Relaxed structures from a DFT study of these cases:
- N on Si's site with added H near the interface of SiO2 on Si(001)
- N on Si's site near the interface of SiO2 on Si(001)

They can include metastable forms and reference structures, such as a clean host or a free molecule. Learned potentials proposed many of the starting structures, and made any amorphous part.

A periodic cell (H6NO86Si165, charge -1), relaxed in HSE06:
258
Lattice="12.1738 0 0 0 12.1738 0 -0.3008 0.1299 29.8115" pbc="T T T"
O 0.953 8.34 0.049
O 5.968 6.094 0.141
Si 9.354 11.287 0.127
O 3.811 1.39 0.258
Si 2.45 8.965 0.429
O 10.42 10.149 0.528
Si 2.257 0.939 0.58
Si 5.293 1.925 0.73
Si 4.474 5.575 0.653
Si 7.453 6.635 0.715
Si 11.708 7.708 0.678
Si 7.115 10.583 0.666
Si 11.897 3.931 0.791
O 9.831 0.364 1.014
Si 9.551 3.316 0.954
Si 2.315 10.994 1.717
Si 3.507 7.354 1.851
Si 6.107 0.087 1.968
Si 1.105 2.446 1.992
Si 12.083 5.896 2.03
Si 7.196 8.607 1.976
Si 10.896 9.466 1.964
Si 4.811 3.751 2.084
Si 8.401 4.991 2.089
Si 9.641 1.414 2.257
Si 0.51 10.431 3.208
Si 4.163 11.568 3.185
Si 2.914 3.154 3.344
Si 1.756 6.657 3.295
Si 5.312 8.017 3.277
Si 6.623 4.296 3.446
Si 10.236 5.573 3.438
Si 9.031 9.11 3.376
Si 7.791 0.697 3.481
Si 11.566 1.79 3.484
Si 3.53 1.233 4.595
Si 1.114 8.56 4.582
Si 10.86 3.688 4.735
Si 5.972 6.184 4.685
Si 4.734 9.809 4.666
Si 8.427 10.973 4.721
Si 7.183 2.493 4.828
Si 2.353 4.927 4.753
Si 9.637 7.359 4.809
Si 12.11 12.124 4.765
Si 2.914 9.163 6.015
Si 1.765 0.625 6.057
Si 5.307 1.846 6.059
Si 9.041 3.087 6.121
Si 0.513 4.312 6.08
Si 4.18 5.53 6.087
Si 7.781 6.743 6.101
Si 11.513 7.981 6.061
Si 6.571 10.37 6.053
Si 10.248 11.575 6.095
Si 9.659 1.253 7.448
Si 1.133 2.468 7.416
Si 4.741 3.672 7.438
Si 12.091 6.138 7.426
Si 3.542 7.356 7.421
Si 2.336 10.978 7.415
Si 5.955 12.202 7.408
Si 8.397 4.911 7.463
Si 7.179 8.561 7.453
Si 10.868 9.767 7.455
Si 7.791 0.651 8.749
Si 11.49 1.888 8.8
Si 2.93 3.072 8.822
Si 6.555 4.289 8.812
Si 10.259 5.514 8.774
Si 1.735 6.724 8.797
Si 5.358 7.939 8.813
Si 9.029 9.143 8.796
Si 0.517 10.4 8.798
Si 4.144 11.585 8.786
Si 7.193 2.458 10.14
Si 9.636 7.297 10.144
Si 1.096 8.548 10.132
Si 4.749 9.775 10.144
Si 8.412 11.008 10.098
Si -0.083 0.066 10.152
Si 3.524 1.22 10.178
Si 10.906 3.725 10.179
Si 2.336 4.9 10.185
Si 5.914 6.1 10.208
Si 10.23 11.644 11.449
Si 5.368 1.855 11.505
Si 9.037 3.085 11.468
Si 7.809 6.657 11.491
Si 11.467 7.88 11.492
Si 2.926 9.133 11.482
Si 6.592 10.407 11.453
Si 1.703 0.621 11.59
Si 0.546 4.362 11.598
Si 4.082 5.529 11.643
Si 7.193 8.542 12.726
Si 10.795 9.764 12.706
Si 9.665 1.292 12.838
Si 1.161 2.497 12.944
Si 4.752 3.639 12.924
Si 8.43 4.84 12.898
Si 2.271 10.876 12.883
Si 6.008 12.217 12.854
Si 0.131 6.244 12.995
Si 3.448 7.419 13.001
Si 10.377 5.488 14.078
Si 5.426 7.988 14.117
Si 8.965 9.194 14.054
Si 4.156 11.527 14.13
Si 7.852 0.72 14.214
Si 11.477 1.861 14.245
Si 0.38 10.126 14.166
Si 6.576 4.224 14.293
Si 2.976 3.073 14.383
Si 1.814 7.359 14.784
N 0.473 8.61 15.11
Si 9.666 7.344 15.287
Si -0.116 12.076 15.438
Si 5.978 6.178 15.479
Si 4.884 9.777 15.51
Si 8.425 11.015 15.471
Si 3.566 1.034 15.649
Si 10.922 3.744 15.602
Si 2.441 5.088 15.667
Si 7.163 2.396 15.773
Si 11.452 8.319 16.354
Si 2.929 8.93 16.49
Si 7.948 6.628 16.623
Si 1.813 11.946 16.732
O 2.126 10.344 16.793
Si 6.482 10.927 16.779
Si 10.376 11.198 16.765
Si 8.911 3.612 16.872
Si 0.744 4.082 16.932
Si 5.545 1.018 16.985
Si 4.347 5.514 17.027
O 8.296 5.111 17.128
O 10.953 9.685 17.088
O 1.114 2.624 17.587
O -0.144 7.377 17.556
H 4.885 4.273 17.66
O 7.879 7.678 17.875
O 3.126 8.296 18.018
H 10.14 11.882 18.062
O 6.889 10.182 18.2
O 1.542 0.211 18.3
O 0.609 4.994 18.273
O 9.326 3.247 18.418
Si 4.203 7.246 18.625
Si 11.923 6.27 18.722
Si 1.611 1.735 18.844
Si 7.048 8.691 18.807
O 10.411 5.726 18.967
O 5.569 8.069 18.963
Si 4.615 1.292 19.184
O 3.167 2.064 19.179
Si 9.758 4.348 19.536
O 4.382 11.983 19.85
O 3.751 6.736 20.125
O 0.418 6.82 20.065
O 0.696 1.902 20.176
O 5.561 2.148 20.192
O 7.861 8.829 20.203
O 10.874 3.59 20.403
O 8.5 4.77 20.433
H 2.138 11.042 20.616
O 6.144 5.799 20.771
O 10.513 0.99 20.998
O 7.926 1.418 21.043
Si 11.531 2.26 21.008
O 8.778 11.141 21.14
Si 3.473 11.403 21.082
H 2.401 8.318 21.188
Si 4.755 6.389 21.356
Si 6.521 2.059 21.483
Si 7.328 4.981 21.494
Si 8.116 9.717 21.527
Si 9.102 0.472 21.602
Si 0.55 7.182 21.617
O 4.159 10.096 21.743
O 1.721 8.262 21.86
O 6.779 3.555 22.029
O 11.315 7.803 22.071
O 3.36 0.379 22.221
O 5.079 7.715 22.213
O 4.096 5.226 22.255
O 6.693 9.883 22.264
O 0.817 5.844 22.506
O 11.808 2.662 22.561
O 9.115 9.033 22.581
Si 5.239 9.274 22.599
O 5.846 1.171 22.669
O 7.785 5.838 22.794
O 9.968 4.563 23.149
O 9.087 0.586 23.221
Si 4.321 1.183 23.23
O 3.838 2.718 23.212
Si 10.357 8.281 23.254
Si 3.901 4.282 23.542
Si 11.059 3.517 23.719
Si 8.985 5.637 23.857
Si 1.093 5.426 24.037
O 9.777 7.02 24.095
O 2.495 4.676 24.203
O 5.029 9.434 24.205
O 11.223 9.202 24.269
O 11.322 0.221 24.475
O -0.026 4.368 24.548
Si 9.892 0.958 24.561
O 5.065 4.541 24.643
O 4.238 0.487 24.7
O 10.213 2.534 24.68
O 1.092 6.744 24.958
O 1.703 11.996 24.997
O 4.796 7.071 25.163
O 8.453 5.099 25.28
Si 5.441 8.518 25.478
Si 0.229 12.16 25.637
O 7.062 8.516 25.661
Si 3.093 0.118 25.783
Si 4.962 5.62 25.843
O 9.085 0.501 25.871
Si 11.169 9.396 25.88
O 9.588 9.421 26.186
O -0.249 10.766 26.342
Si 1.127 7.395 26.432
O 2.268 8.54 26.484
O 0.323 1.319 26.594
O 11.88 8.151 26.646
Si 7.78 5.101 26.744
O 6.309 5.757 26.707
Si 8.063 9.297 26.675
O 3.321 11.019 26.747
O 2.912 1.4 26.762
O 3.72 5.196 26.764
O 7.479 10.802 26.812
O 4.811 8.992 26.897
O 7.476 3.597 27.229
Si 8.312 12.143 27.173
Si 3.314 9.492 27.266
Si 1.562 1.935 27.486
O 1.418 6.203 27.506
O 1.757 3.556 27.632
O 7.312 1.085 27.751
Si 2.499 5.009 27.793
O 8.727 5.94 27.759
O 8.129 8.519 28.088
Si 7.297 2.547 28.435
O 9.329 11.757 28.37
Si 8.717 7.188 28.826
O 2.983 9.389 28.849
O 1.275 1.233 28.917
H -0.181 4.292 29.191
H 6.019 10.495 29.241
O 5.898 2.592 29.266
O 3.159 5.207 29.262
O 8.553 2.846 29.395
O 10.242 7.461 29.364

A periodic cell (H6O86Si166), relaxed in r2SCAN:
258
Lattice="12.1738 0 0 0 12.1738 0 -0.3008 0.1299 29.8115" pbc="T T T"
O 0.948 8.362 0.013
O 5.957 6.106 0.109
Si 9.348 11.297 0.104
O 3.792 1.429 0.209
Si 2.445 8.979 0.413
Si 2.242 0.961 0.539
O 10.406 10.137 0.478
Si 4.47 5.584 0.647
Si 11.708 7.722 0.647
Si 7.102 10.606 0.625
Si 5.273 1.958 0.694
Si 11.891 3.956 0.73
Si 7.446 6.647 0.682
Si 9.546 3.324 0.903
O 9.856 0.348 1.017
Si 2.303 11.022 1.679
Si 3.503 7.373 1.83
Si 6.096 0.117 1.923
Si 1.097 2.478 1.944
Si 7.193 8.631 1.934
Si 10.89 9.486 1.929
Si 8.397 5.001 2.049
Si 12.084 5.911 1.991
Si 4.81 3.769 2.074
Si 9.644 1.436 2.227
Si 4.148 11.607 3.144
Si 5.31 8.05 3.24
Si 0.498 10.469 3.171
Si 2.898 3.186 3.31
Si 1.747 6.686 3.265
Si 9.024 9.148 3.341
Si 7.781 0.733 3.439
Si 6.624 4.32 3.421
Si 10.232 5.601 3.396
Si 11.566 1.832 3.452
Si 1.106 8.597 4.546
Si 3.516 1.27 4.563
Si 5.974 6.219 4.645
Si 4.72 9.849 4.618
Si 10.859 3.726 4.703
Si 2.349 4.961 4.722
Si 8.425 11.017 4.688
Si 12.11 12.166 4.733
Si 7.176 2.519 4.802
Si 9.637 7.393 4.767
Si 1.759 0.671 6.036
Si 5.288 1.889 6.029
Si 4.18 5.578 6.043
Si 11.508 8.023 6.027
Si 2.906 9.206 5.978
Si 6.552 10.421 5.997
Si 9.041 3.117 6.081
Si 0.51 4.355 6.051
Si 7.782 6.778 6.059
Si 10.251 11.627 6.069
Si 5.938 0.067 7.369
Si 9.666 1.309 7.433
Si 1.133 2.523 7.396
Si 4.742 3.734 7.402
Si 8.403 4.941 7.417
Si 12.092 6.182 7.395
Si 3.538 7.399 7.383
Si 7.152 8.609 7.381
Si 10.867 9.813 7.423
Si 2.334 11.02 7.386
Si 7.774 0.701 8.699
Si 10.258 5.553 8.734
Si 8.986 9.212 8.713
Si 11.496 1.966 8.799
Si 2.933 3.152 8.792
Si 6.569 4.324 8.771
Si 1.735 6.773 8.768
Si 5.358 7.976 8.77
Si 0.518 10.456 8.776
Si 4.141 11.616 8.765
Si 9.551 7.351 10.026
Si 8.382 11.06 10.04
Si -0.081 0.132 10.131
Si 3.553 1.299 10.113
Si 7.204 2.499 10.107
Si 1.101 8.595 10.105
Si 4.747 9.79 10.124
Si 10.918 3.816 10.206
Si 2.346 4.978 10.19
Si 5.934 6.134 10.158
Si 11.338 8.032 11.32
Si 6.596 10.431 11.431
Si 10.183 11.736 11.382
Si 1.739 0.753 11.512
Si 5.389 1.878 11.476
Si 9.032 3.134 11.456
Si 7.803 6.7 11.466
Si 2.934 9.144 11.485
Si 4.149 5.531 11.61
Si 0.573 4.492 11.657
Si 10.766 9.879 12.621
Si 7.267 8.595 12.718
Si 2.361 11.015 12.746
Si 6.038 0.07 12.831
Si 9.661 1.344 12.825
Si 4.761 3.632 12.916
Si 8.35 4.856 12.88
Si 11.936 6.43 12.893
Si 1.174 2.57 12.968
Si 3.633 7.415 12.974
Si 0.472 10.286 13.901
Si 10.218 5.495 14.13
Si 5.552 8.004 14.15
Si 9.019 9.249 14.062
Si 4.202 11.539 14.109
Si 7.867 0.742 14.211
Si 11.487 1.871 14.234
Si 6.547 4.217 14.312
Si 3.034 3.009 14.409
Si 0.501 8.019 14.601
Si 2.533 7.14 15.062
Si 9.499 7.346 15.331
Si -0.082 12.052 15.381
Si 5.928 6.141 15.531
Si 4.979 9.814 15.509
Si 8.459 11.051 15.488
Si 10.91 3.742 15.597
Si 3.607 0.981 15.675
Si 7.164 2.394 15.784
Si 2.589 4.875 15.862
Si 11.279 8.168 16.5
Si 3.107 8.954 16.59
Si 7.858 6.583 16.69
O 2.093 10.244 16.724
Si 10.43 11.183 16.744
Si 1.827 11.879 16.704
Si 6.545 10.94 16.833
Si 8.913 3.587 16.895
Si 5.574 1.016 17.029
Si 0.703 4.025 16.977
O 10.954 9.658 17.085
O 8.315 5.089 17.175
Si 4.443 5.439 17.208
O 1.022 2.544 17.611
O 11.86 7.359 17.778
H 5.14 4.308 17.894
O 7.836 7.614 17.952
H 10.258 11.908 18.03
O 3.177 8.321 18.111
O 6.925 10.152 18.237
O 1.543 0.13 18.275
O 0.538 4.942 18.302
O 9.333 3.176 18.424
Si 4.222 7.239 18.74
Si 1.58 1.653 18.85
Si 11.857 6.18 18.864
Si 7.058 8.669 18.884
O 10.347 5.653 19.113
O 5.569 8.082 19.085
Si 4.604 1.281 19.209
O 3.137 2.023 19.151
Si 9.714 4.239 19.602
O 4.38 11.956 19.842
O 0.689 1.801 20.2
O 5.523 2.15 20.229
O 0.454 6.673 20.169
O 3.723 6.728 20.216
O 7.891 8.788 20.262
O 10.86 3.497 20.438
O 8.414 4.601 20.461
H 2.147 10.989 20.601
O 6.101 5.743 20.816
O 10.509 0.923 21.047
O 7.921 1.443 21.046
Si 11.537 2.182 21.055
O 8.722 11.137 21.121
Si 3.472 11.366 21.079
H 2.438 8.207 21.272
Si 4.737 6.358 21.442
Si 6.498 2.035 21.517
Si 7.285 4.92 21.544
Si 9.066 0.453 21.615
Si 8.128 9.704 21.575
Si 0.571 7.094 21.709
O 4.177 10.064 21.731
O 1.748 8.175 21.939
O 6.712 3.518 22.127
O 11.331 7.747 22.113
O 3.339 0.351 22.207
O 4.059 5.213 22.344
O 5.098 7.691 22.269
O 6.707 9.853 22.318
O 11.828 2.619 22.597
O 0.817 5.755 22.597
O 9.17 9.07 22.616
Si 5.24 9.259 22.63
O 5.837 1.09 22.664
O 7.802 5.823 22.787
O 10.01 4.574 23.145
O 9.023 0.54 23.232
Si 4.311 1.134 23.231
O 3.852 2.679 23.229
Si 10.387 8.272 23.291
Si 3.894 4.234 23.616
Si 11.054 3.486 23.74
Si 9.002 5.63 23.858
Si 1.086 5.35 24.134
O 9.767 7.025 24.127
O 4.992 9.443 24.227
O 2.488 4.595 24.305
O 11.278 9.18 24.297
O 11.281 0.199 24.467
Si 9.846 0.934 24.558
O -0.041 4.293 24.631
O 4.229 0.431 24.693
O 10.149 2.514 24.656
O 5.067 4.498 24.708
O 1.064 6.69 25.023
O 1.679 11.983 24.981
O 4.803 7.054 25.144
O 8.449 5.079 25.267
Si 5.434 8.505 25.477
O 7.061 8.505 25.627
Si 0.204 12.164 25.625
Si 3.071 12.269 25.774
O 9.039 0.498 25.87
Si 4.966 5.622 25.871
Si 11.173 9.402 25.904
O 9.581 9.44 26.16
O -0.257 10.78 26.366
Si 1.107 7.388 26.478
O 2.262 8.523 26.486
O 0.3 1.346 26.552
Si 8.054 9.291 26.648
O 2.896 1.395 26.735
Si 7.783 5.092 26.734
O 6.319 5.774 26.727
O 11.866 8.159 26.695
O 3.307 11.004 26.743
O 3.712 5.25 26.8
O 7.447 10.786 26.809
O 4.813 8.967 26.904
O 7.468 3.58 27.192
Si 8.267 12.136 27.167
Si 3.314 9.476 27.261
Si 1.544 1.945 27.451
O 1.752 3.563 27.607
O 1.396 6.214 27.575
O 8.747 5.917 27.75
O 7.253 1.067 27.75
Si 2.485 5.016 27.814
O 8.125 8.506 28.059
Si 7.27 2.544 28.406
O 9.313 11.777 28.35
Si 8.72 7.181 28.8
O 2.997 9.385 28.846
O 1.246 1.236 28.88
H -0.184 4.329 29.133
O 5.87 2.643 29.234
H 6.009 10.519 29.197
O 3.139 5.173 29.29
O 10.245 7.467 29.335
O 8.537 2.82 29.364

A periodic cell (H7NO86Si165, charge -2), relaxed in r2SCAN:
259
Lattice="12.1738 0 0 0 12.1738 0 -0.3008 0.1299 29.8115" pbc="T T T"
O 0.982 8.341 -0.001
O 5.994 6.087 0.102
Si 9.378 11.266 0.114
O 3.836 1.404 0.201
Si 2.477 8.961 0.413
Si 2.287 0.934 0.543
O 10.446 10.118 0.486
Si 4.507 5.566 0.647
Si 11.742 7.695 0.641
Si 7.136 10.582 0.64
Si 5.311 1.936 0.706
Si 11.932 3.926 0.736
Si 7.481 6.633 0.683
Si 9.584 3.307 0.902
O 9.888 0.344 0.986
Si 2.346 10.995 1.689
Si 3.541 7.354 1.83
Si 6.136 0.097 1.936
Si 1.144 2.449 1.946
Si 7.231 8.607 1.945
Si 10.932 9.453 1.934
Si 8.439 4.987 2.043
Si 12.124 5.886 1.987
Si 4.847 3.751 2.077
Si 9.685 1.412 2.22
Si 0.538 10.433 3.178
Si 4.194 11.577 3.159
Si 2.941 3.158 3.32
Si 1.786 6.657 3.268
Si 5.35 8.023 3.25
Si 9.069 9.117 3.347
Si 7.832 0.708 3.443
Si 11.609 1.795 3.446
Si 6.67 4.304 3.418
Si 10.274 5.573 3.397
Si 3.566 1.242 4.572
Si 1.148 8.565 4.556
Si 4.772 9.818 4.638
Si 10.908 3.69 4.696
Si 2.388 4.933 4.731
Si 6.019 6.194 4.657
Si 8.471 10.989 4.692
Si -0.024 12.132 4.735
Si 7.234 2.504 4.796
Si 9.679 7.362 4.774
Si 1.801 0.637 6.034
Si 5.356 1.865 6.022
Si 11.547 7.989 6.038
Si 2.951 9.171 5.988
Si 6.615 10.384 6.019
Si 9.101 3.088 6.084
Si 0.544 4.325 6.06
Si 4.223 5.548 6.051
Si 7.831 6.748 6.076
Si 10.293 11.591 6.078
Si 6.007 0.05 7.368
Si 9.712 1.273 7.442
Si 1.167 2.483 7.395
Si 4.795 3.697 7.395
Si 8.473 4.909 7.425
Si -0.046 6.152 7.413
Si 3.581 7.367 7.396
Si 7.219 8.572 7.42
Si 10.906 9.778 7.436
Si 2.381 10.99 7.387
Si 7.84 0.653 8.732
Si 6.635 4.283 8.749
Si 4.203 11.599 8.74
Si 11.533 1.931 8.814
Si 2.971 3.12 8.771
Si 10.303 5.537 8.781
Si 1.772 6.741 8.779
Si 5.405 7.946 8.782
Si 9.06 9.155 8.777
Si 0.561 10.418 8.774
Si -0.05 0.082 10.134
Si 3.578 1.266 10.089
Si 7.254 2.468 10.11
Si 5.997 6.08 10.133
Si 9.654 7.322 10.148
Si 1.154 8.578 10.111
Si 4.788 9.787 10.109
Si 8.444 11.009 10.097
Si 10.978 3.784 10.227
Si 2.394 4.928 10.172
Si 5.409 1.849 11.447
Si 10.261 11.65 11.45
Si 1.774 0.684 11.499
Si 9.076 3.121 11.47
Si 7.819 6.677 11.5
Si 11.495 7.955 11.453
Si 3.007 9.09 11.452
Si 6.625 10.377 11.456
Si 4.194 5.553 11.551
Si 0.634 4.459 11.672
Si 10.835 9.797 12.747
Si 2.34 10.938 12.735
Si 9.682 1.311 12.82
Si 4.78 3.626 12.845
Si 7.184 8.526 12.802
Si 6.004 12.204 12.813
Si 1.202 2.51 12.927
Si 8.389 4.845 12.914
Si 3.388 7.29 12.898
Si -0.051 6.346 13.068
Si 5.315 7.898 14.075
Si 9.003 9.181 14.102
Si 0.502 10.341 14.067
Si 4.165 11.452 14.1
Si 7.832 0.727 14.151
Si 11.493 1.91 14.219
Si 10.265 5.525 14.17
Si 3.094 2.88 14.328
Si 6.543 4.187 14.273
N 0.632 6.998 14.438
H 2.495 5.843 14.958
Si 0.879 8.372 15.344
Si 8.356 11.034 15.418
Si -0.129 12.144 15.415
Si 5.959 6.133 15.464
Si 9.687 7.399 15.461
Si 4.759 9.668 15.512
Si 3.596 0.942 15.62
Si 10.916 3.745 15.599
Si 7.148 2.363 15.738
Si 2.706 4.642 15.808
Si 7.908 6.573 16.638
Si 2.739 9.102 16.626
Si 6.414 10.854 16.742
Si 10.25 11.415 16.725
Si 1.759 12.099 16.785
Si 8.893 3.544 16.862
Si 0.7 4.239 16.912
Si 11.244 8.484 16.881
Si 5.543 0.981 16.976
O 8.29 5.049 17.127
Si 4.495 5.407 17.145
O 2.14 10.549 17.152
O 10.683 9.954 17.338
O 0.49 5.661 17.679
H 9.999 0.166 17.866
H 5.211 4.341 17.908
O 7.748 7.528 17.964
O 3.013 8.216 18.016
O 0.907 3.116 18.104
O 6.891 10.116 18.155
O 1.39 0.536 18.265
O 9.224 3.091 18.416
O 11.404 7.805 18.374
Si 4.141 7.22 18.63
Si 11.745 6.308 18.824
Si 6.973 8.643 18.817
Si 1.569 1.955 18.999
O 10.383 5.459 18.981
O 5.454 8.119 19.008
Si 4.592 1.327 19.155
O 3.175 2.173 19.205
Si 9.676 4.138 19.568
O 4.308 12.011 19.796
O 3.691 6.697 20.144
O 5.593 2.12 20.174
O 0.41 6.299 20.194
O 7.784 8.792 20.217
O 0.773 1.886 20.422
O 8.416 4.627 20.441
O 10.764 3.392 20.477
H 2.124 10.977 20.6
O 6.075 5.738 20.794
Si 3.452 11.387 21.041
O 10.57 0.85 21.137
O 7.985 1.468 21.072
H 2.415 7.919 21.08
O 8.683 11.135 21.113
Si 11.535 2.165 21.15
Si 4.698 6.358 21.381
Si 6.529 2.026 21.482
Si 7.27 4.92 21.509
Si 8.103 9.681 21.521
Si 9.086 0.427 21.634
Si 0.547 6.924 21.66
O 4.216 10.116 21.695
O 1.735 8.013 21.759
O 6.705 3.516 22.096
O 11.338 7.642 22.072
O 3.327 0.355 22.194
O 5.047 7.699 22.208
O 4.02 5.236 22.331
O 6.728 9.805 22.355
O 9.206 9.032 22.495
O 5.851 1.072 22.619
O 0.791 5.661 22.648
Si 5.23 9.256 22.593
O 11.784 2.633 22.688
O 7.775 5.818 22.766
Si 4.327 1.129 23.19
O 3.892 2.68 23.181
O 9.993 4.583 23.188
Si 10.392 8.236 23.216
O 9.012 0.503 23.257
Si 3.889 4.229 23.585
Si 11.012 3.497 23.816
Si 8.963 5.644 23.849
O 9.729 7.042 24.101
Si 1.082 5.29 24.18
O 11.28 9.152 24.227
O 4.966 9.426 24.196
O 2.475 4.508 24.308
O 11.294 0.234 24.457
Si 9.838 0.925 24.57
O 4.244 0.438 24.664
O 10.087 2.515 24.706
O -0.076 4.285 24.723
O 5.058 4.5 24.684
O 1.122 6.65 25.038
O 1.692 11.991 24.953
O 4.811 7.045 25.128
O 8.408 5.103 25.261
Si 5.431 8.504 25.447
O 7.059 8.501 25.601
Si 0.218 12.16 25.603
Si 3.087 12.27 25.743
Si 11.177 9.379 25.835
O 9.065 0.451 25.886
Si 4.958 5.614 25.857
O 9.585 9.43 26.099
O -0.245 10.753 26.299
Si 1.117 7.37 26.481
O 2.261 8.517 26.494
O 0.321 1.32 26.561
O 11.865 8.137 26.638
Si 8.068 9.271 26.619
O 2.917 1.392 26.711
Si 7.768 5.08 26.739
O 6.297 5.749 26.739
O 3.31 10.999 26.711
O 3.69 5.253 26.771
O 7.455 10.761 26.807
O 4.817 8.967 26.877
O 7.474 3.56 27.183
Si 8.286 12.1 27.181
Si 3.322 9.476 27.251
Si 1.571 1.926 27.453
O 1.769 3.547 27.61
O 1.394 6.205 27.593
O 8.746 5.893 27.748
O 7.288 1.047 27.759
Si 2.492 5.007 27.819
O 8.165 8.478 28.02
O 9.335 11.723 28.35
Si 7.304 2.528 28.41
Si 8.747 7.164 28.796
O 3.02 9.39 28.837
O 1.295 1.205 28.876
H -0.15 4.296 29.135
O 5.909 2.623 29.24
H 6.053 10.496 29.204
O 8.581 2.818 29.346
O 3.178 5.161 29.277
O 10.278 7.447 29.318
